Relaxed surfaces of RhRu3Sb9Te3 (R3)

Miller indices refer to the conventional cell with roughly a = 13.2 Å, c = 8.1 Å. A slab's termination, or an adsorbate's site, needn't be the most stable one. Unless it was free, the lattice is the bulk crystal's, which may come from another functional.

A (02-21) slab (3 Rh, 9 Ru, 27 Sb and 9 Te atoms), relaxed in r2SCAN with the first 16 atoms held:
48
Lattice="9.3269 0 0 -0.0032 9.3269 0 0 0 27.0071" pbc="T T F"
Sb 4.649 1.58 11.883
Te 4.656 7.826 11.873
Sb 7.835 9.322 11.939
Te 1.408 0.005 11.966
Ru 2.322 2.329 12.781
Rh 6.995 2.331 12.798
Ru 2.332 7.011 12.788
Ru 6.977 7.004 12.8
Sb 6.08 4.677 13.549
Sb 0.004 3.19 13.641
Sb 3.2 4.67 13.611
Sb 9.318 6.181 13.667
Sb 3.146 1.461 15.122
Sb 6.137 1.487 15.134
Sb 3.082 7.908 15.115
Te 6.162 7.918 15.124
Te 0.013 3.162 7.141
Sb 0.023 6.209 7.38
Te 6.046 4.705 7.473
Sb 3.266 4.7 7.711
Ru 7.055 2.42 8.216
Ru 7.056 6.968 8.21
Ru 2.268 2.431 8.26
Rh 2.287 6.959 8.304
Sb 1.427 0.027 8.911
Sb 7.879 0.028 8.943
Sb 4.667 1.53 8.946
Sb 4.675 7.92 8.88
Te 1.454 3.222 10.487
Sb 7.742 3.234 10.451
Sb 1.425 6.122 10.527
Sb 7.796 6.127 10.478
Te 0.001 3.198 16.552
Sb 3.184 4.678 16.617
Sb 0.014 6.231 16.576
Te 6.052 4.684 16.654
Rh 2.353 6.995 17.432
Ru 2.337 2.384 17.493
Ru 7.002 2.365 17.483
Ru 6.955 7.017 17.49
Sb 7.991 0.017 17.911
Sb 1.353 0.016 17.977
Sb 4.66 1.442 18.127
Sb 4.656 7.922 18.415
Sb 8.114 5.929 19.503
Sb 7.897 3.114 19.879
Te 1.518 3.269 19.855
Sb 1.615 6.225 19.869

A (02-21) slab (3 Rh, 9 Ru, 27 Sb and 9 Te atoms), relaxed in r2SCAN with the first 16 atoms held:
48
Lattice="9.3269 0 0 -0.0032 9.3269 0 0 0 26.962" pbc="T T F"
Sb 3.146 1.461 11.88
Sb 6.137 1.487 11.892
Sb 3.082 7.908 11.873
Te 6.162 7.918 11.882
Te 9.322 3.161 13.295
Sb 9.312 6.242 13.305
Sb 3.175 4.657 13.36
Te 6.071 4.667 13.388
Ru 2.317 2.339 14.222
Ru 6.999 2.346 14.21
Rh 2.331 6.993 14.219
Ru 6.985 6.991 14.203
Sb 1.42 0.012 14.971
Sb 7.867 0.005 15.033
Sb 4.658 1.516 15.089
Sb 4.667 7.852 15.063
Sb 7.873 3.232 7.179
Te 1.47 3.263 7.178
Sb 7.794 6.147 7.172
Sb 1.374 6.123 7.278
Te 4.721 7.918 8.501
Te 1.389 0.022 8.79
Sb 4.704 1.478 8.886
Sb 8.025 0.015 9.206
Ru 2.394 2.359 9.503
Ru 2.392 7.024 9.529
Rh 7.063 2.342 9.565
Ru 7.033 7.06 9.587
Sb 3.27 4.702 10.328
Sb 6.142 4.711 10.283
Sb 0.067 3.243 10.36
Sb 0.043 6.183 10.374
Te 1.473 3.235 16.512
Sb 7.783 3.239 16.506
Sb 1.453 6.142 16.519
Sb 7.812 6.122 16.515
Sb 4.655 1.539 18.044
Te 1.393 9.322 18.039
Sb 7.834 9.316 18.019
Te 4.662 7.864 18.068
Ru 2.244 2.379 18.738
Rh 7.057 2.373 18.746
Ru 2.268 6.939 18.765
Ru 7.045 6.942 18.792
Sb 3.26 4.651 19.303
Sb 6.057 4.658 19.365
Sb 9.319 6.14 19.642
Sb 9.32 3.171 19.719

A (11-20) slab (2 Rh, 6 Ru, 18 Sb and 6 Te atoms), relaxed in r2SCAN with the first 11 atoms held:
32
Lattice="8.0764 0 0 2.6946 7.6175 0 0 0 26.553" pbc="T T F"
Te 4.375 3.09 11.619
Sb 0.977 0.683 11.724
Ru 6.716 1.898 11.69
Ru 4.046 5.699 11.693
Sb 9.791 5.103 12.723
Te 8.13 7.475 12.749
Sb 2.608 1.828 13.804
Sb 7.108 3.093 13.97
Te 5.33 5.609 13.983
Rh 1.348 3.811 14.982
Ru 6.731 7.606 14.969
Te 8.099 1.802 7.323
Sb 4.434 7.026 7.293
Sb 8.054 5.724 7.46
Ru 9.321 3.838 8.461
Rh 6.699 7.533 8.517
Sb 6.431 0.62 9.402
Sb 2.784 5.822 9.366
Sb 2.676 1.91 9.547
Sb 8.037 3.893 10.643
Sb 6.335 6.193 10.612
Sb 5.384 1.965 15.991
Sb 3.67 4.392 16.008
Sb 8.114 5.74 16.223
Sb 2.716 0.128 17.246
Sb 1.011 2.45 17.229
Te 9.947 7.039 18.011
Ru 6.71 1.936 18.148
Ru 4.07 5.682 18.13
Sb 6.301 4.441 18.185
Sb 4.448 1.358 19.316
Te 2.773 3.694 19.286

A (13-41) slab (4 Rh, 12 Ru, 36 Sb and 12 Te atoms), relaxed in r2SCAN with the first 26 atoms held:
64
Lattice="9.3269 0 0 4.657 14.7486 0 0 0 26.2404" pbc="T T F"
Sb 7.803 9.321 11.071
Sb 10.794 9.318 11.1
Ru 6.979 11.816 11.154
Rh 11.652 11.801 11.161
Te 6.156 14.31 11.299
Sb 12.402 14.316 11.287
Sb 3.172 3.028 11.623
Te 6.068 3.005 11.64
Sb 9.315 6.295 12.139
Sb 4.661 11.273 12.243
Ru 6.974 7.377 12.645
Ru 11.656 7.391 12.648
Sb 9.309 3.582 13.108
Te 4.653 8.517 13.132
Sb 7.857 11.77 13.637
Sb 10.737 11.831 13.624
Sb 1.47 0.47 14.049
Sb 7.806 0.472 14.021
Rh 2.328 2.953 14.11
Ru 6.982 2.967 14.103
Sb 3.079 5.468 14.236
Te 6.159 5.462 14.248
Sb 7.832 8.928 14.572
Te 10.728 8.905 14.589
Sb 4.648 12.195 15.088
Sb 4.664 2.425 15.192
Sb 4.649 6.456 7.404
Sb 6.227 14.612 7.68
Sb 6.086 3.436 8.067
Sb 12.743 14.544 8.087
Sb 3.198 3.475 8.258
Ru 2.404 5.946 8.302
Sb 7.829 8.406 8.297
Te 10.731 8.385 8.301
Rh 6.902 5.938 8.36
Te 6.108 11.807 8.658
Sb 12.477 11.751 8.658
Sb 9.313 5.43 9.263
Sb 4.655 0.407 9.547
Ru 6.983 1.534 9.648
Ru 2.3 1.479 9.661
Te 9.314 2.662 10.16
Sb 9.317 12.575 10.342
Sb 3.208 5.886 10.721
Sb 6.068 5.921 10.722
Ru 6.978 13.29 15.638
Ru 11.64 13.284 15.569
Sb 4.619 9.483 16.086
Te 9.328 14.476 16.15
Sb 7.836 2.87 16.542
Sb 1.393 2.951 16.537
Sb 3.094 6.352 17.011
Rh 7.023 8.812 16.954
Ru 11.54 8.849 16.966
Sb 7.797 11.274 17.019
Sb 6.112 6.35 17.106
Te 10.796 11.354 17.289
Te 1.378 0.133 17.563
Sb 7.825 0.066 17.583
Sb 4.622 3.471 17.939
Sb 9.275 8.089 17.878
Ru 2.271 4.343 18.398
Ru 6.977 4.331 18.401
Te 9.283 5.414 18.983

A (12-32) slab (4 Rh, 12 Ru, 36 Sb and 12 Te atoms), relaxed in r2SCAN with the first 22 atoms held:
64
Lattice="9.3269 0 0 4.6602 14.7456 0 0 0 26.4122" pbc="T T F"
Ru 6.98 8.855 11.299
Ru 11.662 8.858 11.286
Sb 4.652 3.419 12.145
Sb 6.137 13.207 12.308
Sb 12.473 13.179 12.305
Sb 9.321 8.348 12.382
Sb 7.842 1.934 12.698
Te 1.411 1.951 12.721
Sb 6.083 6.884 12.746
Ru 2.325 4.414 12.76
Rh 6.998 4.421 12.774
Sb 3.203 6.897 12.806
Te 4.662 0.494 13.109
Sb 12.412 10.445 13.209
Te 6.165 10.457 13.215
Sb 9.334 5.503 13.303
Ru 2.339 0.01 14.235
Ru 6.983 0.007 14.249
Sb 9.316 9.317 15.094
Sb 3.149 4.331 15.255
Sb 6.14 4.359 15.257
Sb 4.658 14.246 15.331
Te 9.339 3.065 7.236
Ru 7.132 2.948 8.494
Ru 2.215 2.96 8.517
Sb 7.843 7.35 9.269
Sb 10.769 7.362 9.292
Sb 4.678 2.508 9.384
Sb 4.702 12.203 9.385
Sb 1.438 0.982 9.834
Sb 7.886 0.986 9.899
Te 10.701 10.88 9.872
Ru 11.718 13.257 9.9
Te 4.66 9.313 10.004
Rh 6.988 13.268 9.953
Sb 7.929 10.929 10.139
Sb 9.356 14.4 10.218
Te 1.484 4.591 10.273
Sb 7.776 4.593 10.255
Sb 3.173 7.84 15.661
Te 6.061 7.87 15.698
Ru 6.972 10.335 15.729
Rh 11.661 10.327 15.737
Sb 7.868 12.799 15.74
Sb 10.746 12.78 15.695
Sb 3.154 1.564 16.13
Te 6.138 1.591 16.124
Te 9.32 6.429 16.075
Sb 4.665 11.413 16.152
Ru 2.331 5.909 17.228
Ru 6.994 5.928 17.234
Sb 9.319 0.755 17.991
Sb 4.658 5.279 18.126
Sb 7.979 10.145 18.133
Sb 10.865 10.217 18.248
Sb 1.379 3.818 18.441
Sb 7.943 3.835 18.419
Rh 2.409 1.45 18.521
Ru 6.908 1.476 18.503
Sb 7.853 13.694 18.509
Te 10.741 13.742 18.555
Sb 4.66 2.576 19.213
Sb 7.849 7.455 19.25
Te 10.782 7.473 19.2
